Relaxed structures: BaSn3O4

The amount of Sr in BaSn3O4 was varied, by putting it in place of one Ba atom in cells of 48 and 32 atoms. In each cell the atoms and the lattice relaxed.

BaSn3O4 (P-62c), relaxed in r2SCAN+D3(BJ):
{"group": "P-62c", "cell": {"a": 7.634, "c": 6.046}, "sites": [["Ba", "2c", "1/3", "2/3", 0.25], ["O", "2d", "1/3", "2/3", 0.75], ["O", "6g", 0, 0.3817, 0], ["Sn", "6h", 0.1634, 0.3441, 0.75]]}

Sr substituting for Ba in BaSn3O4 (P-62c), 16.7% Sr, relaxed in HSE06:
{"group": "R3", "cell": {"a": 13.297, "c": 18.184}, "sites": [["Ba", "3a", 0, 0, 0.5834], ["Ba", "3a", 0, 0, 0.9165], ["Ba", "9b", 0.0002, 0.3343, 0.75], ["O", "3a", 0, 0, 0.0761], ["O", "3a", 0, 0, 0.4241], ["O", "3a", 0, 0, 0.7497], ["O", "9b", 0.0001, 0.3296, 0.25], ["O", "9b", 0.0735, 0.1938, 0.1686], ["O", "9b", 0.0735, 0.1938, 0.3316], ["O", "9b", 0.0778, 0.2061, 0.6663], ["O", "9b", 0.0789, 0.2066, 0.8334], ["O", "9b", 0.0793, 0.209, 0.4992], ["O", "9b", 0.0804, 0.2094, 0.001], ["Sn", "9b", 0.0056, 0.8439, 0.0831], ["Sn", "9b", 0.006, 0.4936, 0.25], ["Sn", "9b", 0.0061, 0.844, 0.4173], ["Sn", "9b", 0.0062, 0.4986, 0.5833], ["Sn", "9b", 0.0083, 0.8437, 0.7496], ["Sn", "9b", 0.0166, 0.5039, 0.9168], ["Sr", "3a", 0, 0, 0.2501]]}

Sr substituting for Ba in BaSn3O4 (P-62c), 16.7% Sr, relaxed in PBEsol:
{"group": "R3", "cell": {"a": 13.09, "c": 18.073}, "sites": [["Ba", "3a", 0, 0, 0.25], ["Ba", "3a", 0, 0, 0.9166], ["Ba", "9b", 0.0008, 0.3333, 0.4167], ["O", "3a", 0, 0, 0.0831], ["O", "3a", 0, 0, 0.4087], ["O", "3a", 0, 0, 0.7579], ["O", "9b", 0.0002, 0.3299, 0.5833], ["O", "9b", 0.0722, 0.1933, 0.5018], ["O", "9b", 0.0724, 0.1935, 0.665], ["O", "9b", 0.0771, 0.2058, 0.9997], ["O", "9b", 0.0782, 0.2064, 0.1667], ["O", "9b", 0.0789, 0.2087, 0.8327], ["O", "9b", 0.0798, 0.2092, 0.3341], ["Sn", "9b", 0.0023, 0.4944, 0.5835], ["Sn", "9b", 0.0024, 0.8397, 0.4165], ["Sn", "9b", 0.0025, 0.4992, 0.9165], ["Sn", "9b", 0.0026, 0.8397, 0.7506], ["Sn", "9b", 0.0047, 0.8393, 0.083], ["Sn", "9b", 0.013, 0.5046, 0.25], ["Sr", "3a", 0, 0, 0.5835]]}

Sr substituting for Ba in BaSn3O4 (P-62c), 16.7% Sr, relaxed in r2SCAN:
{"group": "R3", "cell": {"a": 13.289, "c": 18.171}, "sites": [["Ba", "3a", 0, 0, 0.5834], ["Ba", "3a", 0, 0, 0.9165], ["Ba", "9b", 0.0002, 0.3343, 0.75], ["O", "3a", 0, 0, 0.0771], ["O", "3a", 0, 0, 0.4232], ["O", "3a", 0, 0, 0.7498], ["O", "9b", 0.0034, 0.3367, 0.9167], ["O", "9b", 0.0731, 0.194, 0.1686], ["O", "9b", 0.0731, 0.194, 0.3315], ["O", "9b", 0.0776, 0.206, 0.6663], ["O", "9b", 0.0788, 0.2066, 0.8333], ["O", "9b", 0.0788, 0.2083, 0.4993], ["O", "9b", 0.08, 0.2087, 0.0008], ["Sn", "9b", 0.0049, 0.8432, 0.0833], ["Sn", "9b", 0.0054, 0.8433, 0.4171], ["Sn", "9b", 0.0055, 0.494, 0.2499], ["Sn", "9b", 0.0055, 0.4986, 0.5833], ["Sn", "9b", 0.0073, 0.8429, 0.7496], ["Sn", "9b", 0.0154, 0.5033, 0.9168], ["Sr", "3a", 0, 0, 0.2501]]}

Sr substituting for Ba in BaSn3O4 (P-62c), 16.7% Sr, relaxed in r2SCAN+D3(BJ):
{"group": "R3", "cell": {"a": 13.163, "c": 18.102}, "sites": [["Ba", "3a", 0, 0, 0.2499], ["Ba", "3a", 0, 0, 0.9166], ["Ba", "9b", 0.0001, 0.3342, 0.0833], ["O", "3a", 0, 0, 0.0832], ["O", "3a", 0, 0, 0.4107], ["O", "3a", 0, 0, 0.7561], ["O", "9b", 0, 0.3302, 0.5833], ["O", "9b", 0.0739, 0.1947, 0.5019], ["O", "9b", 0.074, 0.1948, 0.6649], ["O", "9b", 0.0785, 0.2065, 0.9997], ["O", "9b", 0.0798, 0.2071, 0.1666], ["O", "9b", 0.0798, 0.2086, 0.8327], ["O", "9b", 0.0809, 0.209, 0.3341], ["Sn", "9b", 0.0034, 0.8412, 0.4167], ["Sn", "9b", 0.0038, 0.8413, 0.7504], ["Sn", "9b", 0.0039, 0.4988, 0.9166], ["Sn", "9b", 0.0039, 0.4945, 0.5833], ["Sn", "9b", 0.0057, 0.8408, 0.0829], ["Sn", "9b", 0.0135, 0.5035, 0.2501], ["Sr", "3a", 0, 0, 0.5835]]}

Sr substituting for Ba in BaSn3O4 (P-62c), 25% Sr, relaxed in HSE06:
{"group": "P-6", "cell": {"a": 7.662, "c": 12.109}, "sites": [["Ba", "1b", 0, 0, 0.5], ["Ba", "2h", "1/3", "2/3", 0.2502], ["O", "1c", "1/3", "2/3", 0], ["O", "1d", "1/3", "2/3", 0.5], ["O", "2g", 0, 0, 0.2595], ["O", "6l", 0.048, 0.3155, 0.1219], ["O", "6l", 0.0487, 0.338, 0.3737], ["Sn", "3j", 0.0108, 0.4824, 0], ["Sn", "3k", 0.0123, 0.4979, 0.5], ["Sn", "6l", 0.3186, 0.1505, 0.2498], ["Sr", "1a", 0, 0, 0]]}

Sr substituting for Ba in BaSn3O4 (P-62c), 25% Sr, relaxed in PBEsol:
{"group": "P-6", "cell": {"a": 7.543, "c": 12.034}, "sites": [["Ba", "1b", 0, 0, 0.5], ["Ba", "2h", "1/3", "2/3", 0.2497], ["O", "1c", "1/3", "2/3", 0], ["O", "1d", "1/3", "2/3", 0.5], ["O", "2g", 0, 0, 0.2598], ["O", "6l", 0.0497, 0.338, 0.3737], ["O", "6l", 0.0498, 0.3162, 0.1219], ["Sn", "3j", 0.0057, 0.4857, 0], ["Sn", "3k", 0.0073, 0.5008, 0.5], ["Sn", "6l", 0.3238, 0.1582, 0.2496], ["Sr", "1a", 0, 0, 0]]}

Sr substituting for Ba in BaSn3O4 (P-62c), 25% Sr, relaxed in r2SCAN:
{"group": "P-6", "cell": {"a": 7.656, "c": 12.099}, "sites": [["Ba", "1b", 0, 0, 0.5], ["Ba", "2h", "1/3", "2/3", 0.2498], ["O", "1c", "1/3", "2/3", 0], ["O", "1d", "1/3", "2/3", 0.5], ["O", "2g", 0, 0, 0.2581], ["O", "6l", 0.0487, 0.3163, 0.1218], ["O", "6l", 0.0489, 0.3372, 0.3737], ["Sn", "3j", 0.0102, 0.484, 0], ["Sn", "3k", 0.0116, 0.4982, 0.5], ["Sn", "6l", 0.3193, 0.1521, 0.2495], ["Sr", "1a", 0, 0, 0]]}

Sr substituting for Ba in BaSn3O4 (P-62c), 25% Sr, relaxed in r2SCAN+D3(BJ):
{"group": "P-6", "cell": {"a": 7.585, "c": 12.053}, "sites": [["Ba", "1b", 0, 0, 0.5], ["Ba", "2h", "1/3", "2/3", 0.2495], ["O", "1c", "1/3", "2/3", 0], ["O", "1d", "1/3", "2/3", 0.5], ["O", "2g", 0, 0, 0.2574], ["O", "6l", 0.0475, 0.3368, 0.3738], ["O", "6l", 0.0476, 0.317, 0.1218], ["Sn", "3j", 0.0078, 0.4858, 0], ["Sn", "3k", 0.0092, 0.4992, 0.5], ["Sn", "6l", 0.3217, 0.1556, 0.2494], ["Sr", "1a", 0, 0, 0]]}
